Relaxed structures from a DFT study of cyclo[C(CH2CH3)CH2CH2CHCH] adsorbed on Ru/Si-terminated CsCl-type RuSi(110)

They can include metastable forms and reference structures, such as a clean host or a free molecule. Learned potentials proposed many of the starting structures, and made any amorphous part.

A slab (C7H11Ru32Si32), relaxed in rev-vdW-DF2 with the first 32 atoms held:
82
Lattice="10.1525 0 0 -3.3842 9.5719 0 0 0 25" pbc="T T F"
Ru 0.846 1.196 6
Si 3.384 1.196 6
Ru 5.922 1.196 6
Si 8.46 1.196 6
Si 0 3.59 6
Ru 2.538 3.59 6
Si 5.076 3.59 6
Ru 7.614 3.59 6
Ru -0.846 5.982 6
Si 1.692 5.982 6
Ru 4.23 5.982 6
Si 6.768 5.982 6
Si -1.692 8.375 6
Ru 0.846 8.375 6
Si 3.384 8.375 6
Ru 5.922 8.375 6
Si 0 0 8.072
Ru 2.538 0 8.072
Si 5.076 0 8.072
Ru 7.614 0 8.072
Ru -0.846 2.393 8.072
Si 1.692 2.393 8.072
Ru 4.23 2.393 8.072
Si 6.768 2.393 8.072
Si -1.692 4.786 8.072
Ru 0.846 4.786 8.072
Si 3.384 4.786 8.072
Ru 5.922 4.786 8.072
Ru -2.538 7.179 8.072
Si 0 7.179 8.072
Ru 2.538 7.179 8.072
Si 5.076 7.179 8.072
Ru 0.872 1.182 10.111
Ru 5.914 1.199 10.089
Ru 2.543 3.582 10.087
Ru 7.618 3.594 10.091
Ru -0.883 6.006 10.123
Ru 4.238 5.986 10.089
Ru 5.963 8.347 10.128
Ru 0.819 8.394 10.108
Si 3.396 1.21 10.193
Si 8.446 1.208 10.181
Si -0.001 3.588 10.177
Si 5.076 3.59 10.17
Si 1.705 5.973 10.18
Si 6.758 5.974 10.204
Si -1.688 8.379 10.249
Si 3.382 8.377 10.175
Si 10.089 0.044 12.148
Ru -0.849 2.411 12.127
Ru 4.235 2.402 12.131
Ru 0.85 4.763 12.115
Ru 5.907 4.765 12.125
Ru 2.554 7.19 12.117
Ru 4.208 9.559 12.117
Si 0.054 7.15 12.153
Si 1.692 2.384 12.255
Si 6.778 2.376 12.27
Si 3.369 4.8 12.275
Si 8.456 4.783 12.263
Ru -2.509 7.173 12.308
Si 5.08 7.173 12.276
Ru -0.854 9.559 12.264
Si 1.678 9.568 12.282
C -2.371 8.365 14.361
H 3.772 2.074 14.513
H 6.825 8.872 14.532
C -1.1 9.127 14.485
H -0.245 5.948 14.619
C -2.206 6.974 14.566
H 0.87 8.069 14.663
H 1.349 1.475 14.902
H 7.107 6.354 14.885
C -0.825 6.725 15.149
C -0.122 8.111 15.138
C 2.154 0.84 15.309
C 3.43 1.655 15.483
H 4.259 1.048 15.879
H 3.265 2.503 16.164
H -0.942 6.356 16.183
H 0.059 8.435 16.179
H 1.816 0.532 16.322

A slab (C7H11Ru32Si32), relaxed in rev-vdW-DF2 with the first 32 atoms held:
82
Lattice="10.1525 0 0 -3.3842 9.5719 0 0 0 25" pbc="T T F"
Ru 0.846 1.196 6
Si 3.384 1.196 6
Ru 5.922 1.196 6
Si 8.46 1.196 6
Si 0 3.59 6
Ru 2.538 3.59 6
Si 5.076 3.59 6
Ru 7.614 3.59 6
Ru -0.846 5.982 6
Si 1.692 5.982 6
Ru 4.23 5.982 6
Si 6.768 5.982 6
Si -1.692 8.375 6
Ru 0.846 8.375 6
Si 3.384 8.375 6
Ru 5.922 8.375 6
Si 0 0 8.072
Ru 2.538 0 8.072
Si 5.076 0 8.072
Ru 7.614 0 8.072
Ru -0.846 2.393 8.072
Si 1.692 2.393 8.072
Ru 4.23 2.393 8.072
Si 6.768 2.393 8.072
Si -1.692 4.786 8.072
Ru 0.846 4.786 8.072
Si 3.384 4.786 8.072
Ru 5.922 4.786 8.072
Ru -2.538 7.179 8.072
Si 0 7.179 8.072
Ru 2.538 7.179 8.072
Si 5.076 7.179 8.072
Ru 0.843 1.197 10.084
Ru 5.948 1.184 10.111
Ru 2.543 3.595 10.091
Ru 7.617 3.588 10.083
Ru -0.838 5.99 10.09
Ru 4.195 6.006 10.124
Ru 0.891 8.345 10.13
Ru 5.891 8.397 10.109
Si 3.372 1.21 10.183
Si 8.472 1.214 10.178
Si -0.003 3.585 10.166
Si 5.078 3.586 10.178
Si 1.682 5.97 10.209
Si 6.782 5.975 10.181
Si -1.697 8.379 10.173
Si 3.382 8.368 10.248
Si 5.017 0.049 12.149
Ru 4.229 2.415 12.13
Ru 9.303 2.387 12.118
Ru 0.814 4.749 12.12
Ru 5.928 4.763 12.116
Ru -2.526 7.195 12.117
Ru -0.865 9.56 12.115
Si 5.13 7.154 12.158
Si 10.14 0.005 12.293
Si 1.697 2.37 12.275
Si 6.775 2.389 12.289
Si 3.382 4.782 12.262
Si 8.442 4.793 12.28
Si 0.002 7.173 12.258
Ru 2.567 7.151 12.325
Ru 4.198 9.542 12.255
C 2.626 8.232 14.386
C 3.842 9.085 14.404
H 4.981 6.109 14.555
H 1.635 8.667 14.558
H 0.952 5.965 14.735
C 2.911 6.878 14.683
H 7.058 0.511 14.825
H 5.91 8.329 14.793
H 2.269 4.893 15.21
C 4.358 6.791 15.164
C 4.883 8.248 15.177
C 1.901 5.93 15.295
H 4.373 6.358 16.178
H 4.908 8.618 16.218
C 1.619 6.26 16.769
H 1.198 7.272 16.869
H 0.894 5.547 17.187
H 2.53 6.21 17.383

A slab (C7H11Ru32Si32), relaxed in rev-vdW-DF2 with the first 32 atoms held:
82
Lattice="10.1525 0 0 -3.3842 9.5719 0 0 0 25" pbc="T T F"
Ru 0.846 1.196 6
Si 3.384 1.196 6
Ru 5.922 1.196 6
Si 8.46 1.196 6
Si 0 3.59 6
Ru 2.538 3.59 6
Si 5.076 3.59 6
Ru 7.614 3.59 6
Ru -0.846 5.982 6
Si 1.692 5.982 6
Ru 4.23 5.982 6
Si 6.768 5.982 6
Si -1.692 8.375 6
Ru 0.846 8.375 6
Si 3.384 8.375 6
Ru 5.922 8.375 6
Si 0 0 8.072
Ru 2.538 0 8.072
Si 5.076 0 8.072
Ru 7.614 0 8.072
Ru -0.846 2.393 8.072
Si 1.692 2.393 8.072
Ru 4.23 2.393 8.072
Si 6.768 2.393 8.072
Si -1.692 4.786 8.072
Ru 0.846 4.786 8.072
Si 3.384 4.786 8.072
Ru 5.922 4.786 8.072
Ru -2.538 7.179 8.072
Si 0 7.179 8.072
Ru 2.538 7.179 8.072
Si 5.076 7.179 8.072
Ru 0.859 1.2 10.092
Ru 5.888 1.218 10.125
Ru 2.585 3.558 10.135
Ru 7.583 3.614 10.108
Ru -0.847 5.982 10.084
Ru 4.253 5.97 10.109
Ru 0.844 8.385 10.096
Ru 5.925 8.374 10.082
Si 3.378 1.185 10.204
Si 8.474 1.192 10.178
Si -0.004 3.595 10.175
Si 1.682 5.997 10.184
Si 6.779 5.999 10.173
Si -1.695 8.37 10.168
Si 3.385 8.37 10.178
Si 5.072 3.577 10.254
Ru -0.829 2.409 12.112
Ru 0.831 4.783 12.118
Ru 2.536 7.204 12.13
Ru 7.606 7.167 12.115
Ru -0.873 9.547 12.131
Ru 4.235 9.55 12.112
Si 1.702 2.407 12.244
Si 6.828 2.377 12.156
Si 3.331 4.84 12.161
Si 10.123 0.001 12.25
Ru 4.27 2.36 12.335
Ru 5.879 4.756 12.257
Si 8.451 4.789 12.288
Si 0.007 7.162 12.272
Si 5.078 7.175 12.288
Si 1.695 9.568 12.272
H 2.351 0.306 14.318
C 4.347 3.341 14.439
C 5.463 4.339 14.398
H 6.953 1.587 14.494
H 3.318 3.664 14.622
C 4.809 2.058 14.791
H 5.171 5.321 14.791
H 7.607 3.902 14.858
C 6.283 2.155 15.169
C 6.591 3.667 15.204
H 4.562 0.007 15.35
C 2.56 0.806 15.293
H 2.009 1.758 15.288
C 4.05 0.973 15.515
H 2.121 0.153 16.063
H 6.431 1.69 16.159
H 6.519 4.023 16.249
H 4.215 1.194 16.59

A slab (C7H11Ru32Si32), relaxed in rev-vdW-DF2 with the first 32 atoms held:
82
Lattice="10.1525 0 0 -3.3842 9.5719 0 0 0 25" pbc="T T F"
Ru 0.846 1.196 6
Si 3.384 1.196 6
Ru 5.922 1.196 6
Si 8.46 1.196 6
Si 0 3.59 6
Ru 2.538 3.59 6
Si 5.076 3.59 6
Ru 7.614 3.59 6
Ru -0.846 5.982 6
Si 1.692 5.982 6
Ru 4.23 5.982 6
Si 6.768 5.982 6
Si -1.692 8.375 6
Ru 0.846 8.375 6
Si 3.384 8.375 6
Ru 5.922 8.375 6
Si 0 0 8.072
Ru 2.538 0 8.072
Si 5.076 0 8.072
Ru 7.614 0 8.072
Ru -0.846 2.393 8.072
Si 1.692 2.393 8.072
Ru 4.23 2.393 8.072
Si 6.768 2.393 8.072
Si -1.692 4.786 8.072
Ru 0.846 4.786 8.072
Si 3.384 4.786 8.072
Ru 5.922 4.786 8.072
Ru -2.538 7.179 8.072
Si 0 7.179 8.072
Ru 2.538 7.179 8.072
Si 5.076 7.179 8.072
Ru 0.861 1.193 10.096
Ru 5.878 1.224 10.133
Ru 2.576 3.561 10.128
Ru 7.589 3.604 10.104
Ru -0.849 5.981 10.084
Ru 4.258 5.968 10.109
Ru 0.845 8.384 10.096
Ru 5.922 8.373 10.084
Si 3.374 1.19 10.207
Si 8.474 1.19 10.183
Si -0.006 3.589 10.174
Si 5.074 3.587 10.245
Si 1.681 5.997 10.179
Si 6.783 6.001 10.179
Si -1.692 8.375 10.17
Si 3.387 8.372 10.179
Ru -0.829 2.403 12.118
Ru 0.823 4.775 12.115
Si 3.318 4.838 12.138
Ru -2.536 7.183 12.116
Ru 2.54 7.2 12.125
Ru -0.854 9.553 12.14
Ru 4.234 9.553 12.119
Si 6.819 2.363 12.165
Ru 5.923 4.764 12.235
Si 0.01 7.149 12.245
Si 5.087 0.012 12.263
Si 10.136 0.01 12.268
Si 1.691 2.39 12.273
Ru 4.231 2.394 12.344
Si 8.449 4.783 12.287
Si 5.08 7.174 12.285
H -0.622 9.405 14.332
C 4.386 3.67 14.352
C 5.694 4.339 14.4
H 3.464 4.244 14.508
H 6.38 1.192 14.675
C 4.444 2.287 14.675
H 7.617 3.243 14.69
H 5.667 5.348 14.828
H 2.333 2.141 15.088
C 6.618 3.354 15.142
C 5.853 2.001 15.21
C 3.128 0.151 15.339
C 3.274 1.663 15.409
H 0.695 9.195 15.506
H -1 9.357 16.061
H 6.788 3.738 16.163
H 5.763 1.658 16.257
H 3.412 1.939 16.475

A slab (C7H11Ru32Si32), relaxed in rev-vdW-DF2 with the first 32 atoms held:
82
Lattice="10.1525 0 0 -3.3842 9.5719 0 0 0 25" pbc="T T F"
Ru 0.846 1.196 6
Si 3.384 1.196 6
Ru 5.922 1.196 6
Si 8.46 1.196 6
Si 0 3.59 6
Ru 2.538 3.59 6
Si 5.076 3.59 6
Ru 7.614 3.59 6
Ru -0.846 5.982 6
Si 1.692 5.982 6
Ru 4.23 5.982 6
Si 6.768 5.982 6
Si -1.692 8.375 6
Ru 0.846 8.375 6
Si 3.384 8.375 6
Ru 5.922 8.375 6
Si 0 0 8.072
Ru 2.538 0 8.072
Si 5.076 0 8.072
Ru 7.614 0 8.072
Ru -0.846 2.393 8.072
Si 1.692 2.393 8.072
Ru 4.23 2.393 8.072
Si 6.768 2.393 8.072
Si -1.692 4.786 8.072
Ru 0.846 4.786 8.072
Si 3.384 4.786 8.072
Ru 5.922 4.786 8.072
Ru -2.538 7.179 8.072
Si 0 7.179 8.072
Ru 2.538 7.179 8.072
Si 5.076 7.179 8.072
Ru 0.845 1.194 10.082
Ru 5.912 1.203 10.097
Ru 2.544 3.582 10.098
Ru 7.586 3.608 10.112
Ru -0.847 5.976 10.091
Ru 4.26 5.958 10.12
Ru 0.845 8.374 10.085
Ru 5.917 8.372 10.091
Si 3.382 1.191 10.181
Si 8.461 1.193 10.181
Si 0.003 3.591 10.179
Si 5.069 3.582 10.211
Si 1.69 5.981 10.184
Si 6.775 5.989 10.21
Si -1.691 8.377 10.171
Si 3.383 8.38 10.179
Ru 7.61 0.006 12.13
Ru -0.839 2.396 12.114
Ru 0.845 4.78 12.132
Ru -2.519 7.2 12.123
Ru 2.54 7.191 12.116
Ru -0.85 9.567 12.116
Ru 4.222 2.385 12.157
Si 6.779 2.397 12.229
Si -1.686 4.78 12.25
Si 3.37 4.787 12.235
Si 5.089 7.21 12.229
Si 10.148 0.009 12.285
Si 1.682 2.386 12.261
Ru 5.926 4.782 12.259
Si 0.015 7.181 12.271
Si 1.69 9.563 12.271
H 4.215 2.605 14.303
C 6.015 4.78 14.569
H 6.897 5.404 14.746
H 6.657 2.634 14.775
C 4.736 5.338 15.011
H 4.501 6.404 14.965
H 2.056 6.507 15.1
C 6.026 3.402 15.245
H 1.824 3.992 15.202
C 4.543 3.05 15.327
C 3.885 4.375 15.483
C 2.47 4.532 15.928
H 4.265 2.277 16.059
C 1.991 5.974 16.063
H 6.398 3.542 16.279
H 0.941 6.01 16.387
H 2.595 6.528 16.797
H 2.329 3.99 16.881
